Relaxed structures: P6/mmm ZrB2(0001) on P63mc AlN(11-20)

6 cells of ZrB2(0001) on 2 of AlN(11-20), with [1-100] along [1-100]; the film is strained by +4.7% and −2.0% in the plane and −0.5% along its normal. The learned potential PET-MAD placed the film on the substrate, for up to three pairs of terminations. DFT then relaxed up to 6 Å on each side of the interface, with the rest of the substrate held and the rest of the film rigid, and the same atoms of each slab alone.

The interface (48 Al, 48 B, 48 N and 24 Zr atoms), relaxed in r2SCAN+rVV10:
168
Lattice="0 5.3721 0 -9.9436 0 0 0 0 44.8" pbc="T T F"
N -6.837 0.896 6.768
N -1.865 0.896 6.768
N -9.321 4.478 6.769
N -4.349 4.478 6.769
Al -5.074 0.734 6.939
Al -0.103 0.734 6.939
Al -7.559 4.64 6.936
Al -2.587 4.64 6.936
Al -4.971 3.568 8.25
Al 0.001 3.568 8.25
N -9.352 1.79 8.289
Al -7.456 1.804 8.251
N -4.381 1.79 8.289
Al -2.484 1.804 8.251
N -6.867 3.582 8.287
N -1.895 3.582 8.287
N -6.881 0.905 9.844
N -1.909 0.905 9.844
N -9.366 4.468 9.843
N -4.394 4.468 9.843
Al -4.981 0.891 9.863
Al -0.009 0.891 9.863
Al -7.466 4.482 9.862
Al -2.494 4.482 9.862
N -9.361 1.79 11.396
Al -7.466 1.794 11.398
N -4.389 1.79 11.396
Al -2.494 1.794 11.398
N -6.876 3.582 11.396
Al -4.98 3.579 11.398
N -1.904 3.582 11.396
Al -0.009 3.579 11.398
N -6.878 0.895 12.945
Al -4.98 0.895 12.945
N -1.906 0.895 12.945
Al -0.008 0.895 12.945
N -9.364 4.477 12.945
Al -7.466 4.477 12.945
N -4.392 4.477 12.945
Al -2.494 4.477 12.945
N -9.364 1.791 14.495
Al -7.466 1.791 14.495
N -4.392 1.791 14.495
Al -2.494 1.791 14.495
N -6.878 3.581 14.495
Al -4.98 3.581 14.495
N -1.906 3.581 14.495
Al -0.008 3.581 14.495
N -6.878 0.895 16.046
Al -4.98 0.895 16.046
N -1.906 0.895 16.046
Al -0.008 0.895 16.046
N -9.364 4.477 16.046
Al -7.466 4.477 16.046
N -4.392 4.477 16.046
Al -2.494 4.477 16.046
N -9.364 1.791 17.597
Al -7.466 1.791 17.597
N -4.392 1.791 17.597
Al -2.494 1.791 17.597
N -6.878 3.581 17.597
Al -4.98 3.581 17.597
N -1.906 3.581 17.597
Al -0.008 3.581 17.597
N -6.872 0.888 19.136
N -1.904 0.898 19.149
Al -0.006 0.901 19.148
N -9.363 4.483 19.137
Al -7.463 4.473 19.148
Al -4.975 0.892 19.158
N -4.385 4.472 19.152
Al -2.49 4.476 19.165
N -9.355 1.809 20.695
Al -7.454 1.781 20.677
N -4.391 1.781 20.726
Al -2.502 1.793 20.692
N -6.866 3.567 20.694
Al -4.971 3.575 20.699
N -1.909 3.586 20.745
Al -0.012 3.591 20.674
N -6.848 0.854 22.202
N -1.899 0.884 22.221
N -9.336 4.54 22.17
Al -4.947 0.894 22.321
Al -0.019 0.935 22.254
Al -7.445 4.449 22.255
N -4.385 4.465 22.258
Al -2.495 4.471 22.342
Al -7.546 1.719 23.679
Al -9.879 3.717 23.706
N -9.416 1.839 23.805
Al -2.397 1.797 23.754
N -6.931 3.504 23.804
Al -5.039 3.537 23.753
N -4.329 1.779 23.883
N -1.869 3.634 23.967
Zr -8.607 0.071 25.939
Zr -5.287 0.154 25.956
Zr -0.379 2.593 25.987
Zr -3.631 2.699 26.008
Zr -6.907 2.852 26.035
Zr -1.943 5.24 25.964
B -3.613 0.912 27.684
B -0.327 0.878 27.69
B -6.941 0.965 27.699
B -8.583 1.835 27.676
B -1.976 1.782 27.709
B -5.296 1.863 27.707
B -8.616 3.618 27.675
B -1.97 3.571 27.725
B -5.277 3.652 27.701
B -3.635 4.515 27.684
B -0.312 4.475 27.683
B -6.935 4.569 27.707
Zr -8.6 0.036 29.455
Zr -5.284 0.046 29.463
Zr -1.97 0.021 29.465
Zr -6.947 2.732 29.464
Zr -3.626 2.718 29.463
Zr -0.312 2.71 29.46
B -6.943 0.924 31.221
B -3.628 0.924 31.221
B -0.314 0.924 31.221
B -8.601 1.831 31.221
B -5.286 1.831 31.221
B -1.971 1.831 31.221
B -8.6 3.61 31.221
B -5.286 3.61 31.221
B -1.971 3.61 31.221
B -6.943 4.517 31.221
B -3.629 4.517 31.221
B -0.314 4.517 31.221
Zr -8.601 0.035 32.986
Zr -5.286 0.035 32.986
Zr -1.972 0.035 32.986
Zr -6.943 2.721 32.986
Zr -3.629 2.721 32.986
Zr -0.314 2.721 32.986
B -6.943 0.922 34.738
B -3.628 0.922 34.738
B -0.314 0.922 34.738
B -8.6 1.831 34.738
B -5.286 1.831 34.738
B -1.971 1.831 34.738
B -8.6 3.608 34.738
B -5.285 3.608 34.738
B -1.971 3.608 34.738
B -6.943 4.517 34.738
B -3.628 4.517 34.738
B -0.314 4.517 34.738
Zr -8.601 0.034 36.519
Zr -5.286 0.034 36.519
Zr -1.971 0.034 36.519
Zr -6.943 2.72 36.519
Zr -3.629 2.72 36.519
Zr -0.314 2.72 36.519
B -6.944 0.909 38.127
B -3.629 0.909 38.127
B -0.315 0.909 38.127
B -8.598 1.843 38.129
B -5.283 1.843 38.129
B -1.969 1.843 38.129
B -8.601 3.595 38.127
B -5.287 3.595 38.127
B -1.972 3.595 38.127
B -6.941 4.529 38.129
B -3.626 4.529 38.129
B -0.312 4.529 38.129

The strained slab of P6/mmm ZrB2(0001) alone (48 B and 24 Zr atoms), relaxed in r2SCAN+rVV10:
72
Lattice="0 5.3721 0 -9.9436 0 0 0 0 25.6" pbc="T T F"
Zr -8.577 0.022 6.754
Zr -5.263 0.022 6.754
Zr -1.948 0.022 6.754
Zr -6.92 2.708 6.754
Zr -3.606 2.708 6.754
Zr -0.291 2.708 6.754
B -6.92 0.913 8.437
B -3.606 0.913 8.437
B -0.291 0.913 8.437
B -8.577 1.818 8.437
B -5.263 1.817 8.437
B -1.948 1.817 8.437
B -8.577 3.6 8.437
B -5.263 3.599 8.437
B -1.948 3.599 8.437
B -6.92 4.503 8.437
B -3.606 4.504 8.437
B -0.291 4.503 8.437
Zr -8.577 0.022 10.203
Zr -5.263 0.022 10.203
Zr -1.948 0.022 10.203
Zr -6.92 2.708 10.203
Zr -3.606 2.708 10.203
Zr -0.291 2.708 10.203
B -6.92 0.912 11.966
B -3.605 0.912 11.966
B -0.291 0.912 11.966
B -8.577 1.819 11.966
B -5.263 1.819 11.966
B -1.948 1.819 11.966
B -8.577 3.598 11.966
B -5.263 3.598 11.966
B -1.948 3.598 11.966
B -6.92 4.505 11.966
B -3.606 4.505 11.966
B -0.291 4.505 11.966
Zr -8.578 0.023 13.731
Zr -5.263 0.023 13.731
Zr -1.948 0.023 13.731
Zr -6.92 2.709 13.731
Zr -3.606 2.709 13.731
Zr -0.291 2.709 13.731
B -6.92 0.91 15.483
B -3.605 0.91 15.483
B -0.291 0.91 15.483
B -8.577 1.819 15.483
B -5.263 1.819 15.483
B -1.948 1.819 15.483
B -8.577 3.596 15.483
B -5.262 3.596 15.483
B -1.948 3.596 15.483
B -6.92 4.505 15.483
B -3.605 4.505 15.483
B -0.291 4.505 15.483
Zr -8.577 0.022 17.264
Zr -5.263 0.022 17.264
Zr -1.948 0.022 17.264
Zr -6.92 2.708 17.264
Zr -3.606 2.708 17.264
Zr -0.291 2.708 17.264
B -6.921 0.897 18.872
B -3.606 0.897 18.872
B -0.292 0.897 18.872
B -8.575 1.831 18.874
B -5.26 1.831 18.874
B -1.946 1.831 18.874
B -8.578 3.583 18.872
B -5.263 3.583 18.872
B -1.949 3.583 18.872
B -6.918 4.517 18.874
B -3.603 4.517 18.874
B -0.288 4.517 18.874

The interface (48 Al, 48 B, 48 N and 24 Zr atoms), relaxed in r2SCAN+rVV10:
168
Lattice="0 5.3721 0 -9.9436 0 0 0 0 44.8" pbc="T T F"
N -6.837 0.896 6.878
N -1.865 0.896 6.878
N -9.321 4.478 6.879
N -4.349 4.478 6.879
Al -5.074 0.734 7.049
Al -0.103 0.734 7.049
Al -7.559 4.64 7.046
Al -2.587 4.64 7.046
N -9.352 1.79 8.399
Al -7.456 1.804 8.361
N -4.381 1.79 8.399
Al -2.484 1.804 8.361
N -6.867 3.582 8.397
Al -4.971 3.568 8.36
N -1.895 3.582 8.397
Al 0.001 3.568 8.36
N -6.881 0.905 9.954
Al -4.981 0.891 9.973
N -1.909 0.905 9.954
Al -0.009 0.891 9.973
N -9.366 4.468 9.953
Al -7.466 4.482 9.972
N -4.394 4.468 9.953
Al -2.494 4.482 9.972
N -9.361 1.79 11.506
Al -7.466 1.794 11.508
N -4.389 1.79 11.506
Al -2.494 1.794 11.508
N -6.876 3.582 11.506
Al -4.98 3.579 11.508
N -1.904 3.582 11.506
Al -0.009 3.579 11.508
N -6.878 0.895 13.055
Al -4.98 0.895 13.055
N -1.906 0.895 13.055
Al -0.008 0.895 13.055
N -9.364 4.477 13.055
Al -7.466 4.477 13.055
N -4.392 4.477 13.055
Al -2.494 4.477 13.055
N -9.364 1.791 14.606
Al -7.466 1.791 14.606
N -4.392 1.791 14.606
Al -2.494 1.791 14.606
N -6.878 3.581 14.606
Al -4.98 3.581 14.606
N -1.906 3.581 14.606
Al -0.008 3.581 14.606
N -6.878 0.895 16.156
Al -4.98 0.895 16.156
N -1.906 0.895 16.156
Al -0.008 0.895 16.156
N -9.364 4.477 16.156
Al -7.466 4.477 16.156
N -4.392 4.477 16.156
Al -2.494 4.477 16.156
N -9.364 1.791 17.707
Al -7.466 1.791 17.707
N -4.392 1.791 17.707
Al -2.494 1.791 17.707
N -6.878 3.581 17.707
Al -4.98 3.581 17.707
N -1.906 3.581 17.707
Al -0.008 3.581 17.707
N -6.877 0.896 19.261
Al -4.979 0.888 19.259
N -1.907 0.895 19.254
Al -0.008 0.902 19.267
N -9.363 4.483 19.259
Al -7.468 4.477 19.27
N -4.393 4.469 19.251
Al -2.492 4.475 19.256
N -9.361 1.801 20.817
Al -7.471 1.791 20.813
N -4.396 1.777 20.816
Al -2.495 1.797 20.799
Al -9.936 3.595 20.817
N -6.898 3.586 20.836
Al -5.003 3.561 20.789
N -1.889 3.579 20.801
N -1.876 0.878 22.323
N -4.381 4.461 22.289
Al -2.524 4.497 22.312
Al -5.003 0.844 22.357
Al -9.94 0.92 22.387
N -6.888 0.89 22.366
N -9.362 4.513 22.379
Al -7.452 4.483 22.436
N -9.365 1.939 23.848
Al -4.798 3.518 23.846
N -4.341 1.665 23.882
Al -2.457 1.737 23.851
Al -7.483 1.839 23.864
N -6.68 3.533 23.863
N -2.07 3.566 23.855
Al -0.144 3.662 23.87
B -4.511 1.066 25.363
B -2.681 3.702 25.416
B -9.49 1.929 25.472
B -6.404 3.668 25.451
B -4.441 4.65 25.664
B -7.776 0.996 25.833
B -1.227 1.036 25.766
B -7.921 4.675 25.812
B -1.079 4.704 25.821
B -6.269 1.897 25.881
B -9.468 3.836 25.861
B -2.733 1.941 25.96
Zr -4.507 2.813 27.328
Zr -6.129 0.102 27.377
Zr -2.85 0.111 27.387
Zr -7.837 2.854 27.432
Zr -1.149 2.865 27.44
Zr -9.468 0.224 27.504
B -4.494 1.039 29.148
B -7.794 1.052 29.195
B -1.196 1.055 29.195
B -6.149 1.943 29.173
B -2.842 1.946 29.179
B -9.466 1.975 29.212
B -6.141 3.722 29.163
B -2.851 3.723 29.165
B -9.467 3.751 29.211
B -7.81 4.648 29.195
B -4.494 4.625 29.188
B -1.18 4.65 29.199
Zr -9.466 0.157 30.94
Zr -6.152 0.157 30.94
Zr -2.837 0.157 30.94
Zr -7.809 2.843 30.94
Zr -4.495 2.843 30.94
Zr -1.18 2.843 30.94
B -7.809 1.046 32.705
B -4.494 1.046 32.705
B -1.18 1.046 32.705
B -9.466 1.953 32.705
B -6.152 1.953 32.705
B -2.837 1.953 32.705
B -9.466 3.732 32.705
B -6.152 3.732 32.705
B -2.837 3.732 32.705
B -7.809 4.639 32.705
B -4.495 4.639 32.705
B -1.18 4.639 32.705
Zr -9.468 0.156 34.448
Zr -6.153 0.156 34.448
Zr -2.839 0.156 34.448
Zr -7.81 2.842 34.448
Zr -4.496 2.842 34.448
Zr -1.181 2.842 34.448
B -7.811 1.048 36.252
B -4.496 1.048 36.252
B -1.182 1.048 36.252
B -9.469 1.947 36.253
B -6.154 1.947 36.253
B -2.84 1.947 36.253
B -9.468 3.734 36.252
B -6.153 3.734 36.252
B -2.839 3.734 36.252
B -7.811 4.633 36.253
B -4.497 4.633 36.253
B -1.182 4.633 36.253
Zr -9.468 0.158 37.946
Zr -6.153 0.158 37.946
Zr -2.839 0.158 37.946
Zr -7.811 2.844 37.946
Zr -4.496 2.844 37.946
Zr -1.181 2.844 37.946

The strained slab of P6/mmm ZrB2(0001) alone (48 B and 24 Zr atoms), relaxed in r2SCAN+rVV10:
72
Lattice="0 5.3721 0 -9.9436 0 0 0 0 25.6" pbc="T T F"
B -7.822 1.006 6.677
B -4.507 1.006 6.677
B -1.192 1.006 6.677
B -9.479 1.976 6.677
B -6.164 1.976 6.677
B -2.849 1.976 6.677
B -9.479 3.692 6.677
B -6.164 3.692 6.677
B -2.85 3.692 6.677
B -7.821 4.662 6.677
B -4.507 4.662 6.677
B -1.192 4.662 6.677
Zr -9.479 0.148 8.308
Zr -6.164 0.148 8.308
Zr -2.85 0.148 8.308
Zr -7.821 2.834 8.308
Zr -4.507 2.834 8.308
Zr -1.192 2.834 8.308
B -7.821 1.038 10.102
B -4.507 1.038 10.102
B -1.192 1.038 10.102
B -9.479 1.945 10.102
B -6.164 1.945 10.102
B -2.85 1.945 10.102
B -9.479 3.724 10.102
B -6.164 3.724 10.102
B -2.85 3.724 10.102
B -7.821 4.631 10.102
B -4.507 4.631 10.102
B -1.192 4.631 10.102
Zr -9.479 0.148 11.869
Zr -6.164 0.148 11.869
Zr -2.85 0.148 11.869
Zr -7.822 2.834 11.869
Zr -4.507 2.834 11.869
Zr -1.192 2.834 11.869
B -7.821 1.037 13.633
B -4.506 1.037 13.633
B -1.192 1.037 13.633
B -9.479 1.944 13.633
B -6.164 1.944 13.633
B -2.849 1.944 13.633
B -9.478 3.723 13.633
B -6.164 3.723 13.633
B -2.849 3.723 13.633
B -7.821 4.63 13.633
B -4.507 4.63 13.633
B -1.192 4.63 13.633
Zr -9.48 0.147 15.377
Zr -6.165 0.147 15.377
Zr -2.851 0.147 15.377
Zr -7.823 2.833 15.377
Zr -4.508 2.833 15.377
Zr -1.194 2.833 15.377
B -7.823 1.039 17.18
B -4.508 1.039 17.18
B -1.194 1.039 17.18
B -9.481 1.938 17.181
B -6.166 1.938 17.181
B -2.852 1.938 17.181
B -9.48 3.725 17.18
B -6.166 3.725 17.18
B -2.851 3.725 17.18
B -7.824 4.624 17.181
B -4.509 4.624 17.181
B -1.194 4.624 17.181
Zr -9.48 0.149 18.875
Zr -6.165 0.149 18.875
Zr -2.851 0.149 18.875
Zr -7.823 2.835 18.875
Zr -4.508 2.835 18.875
Zr -1.194 2.835 18.875
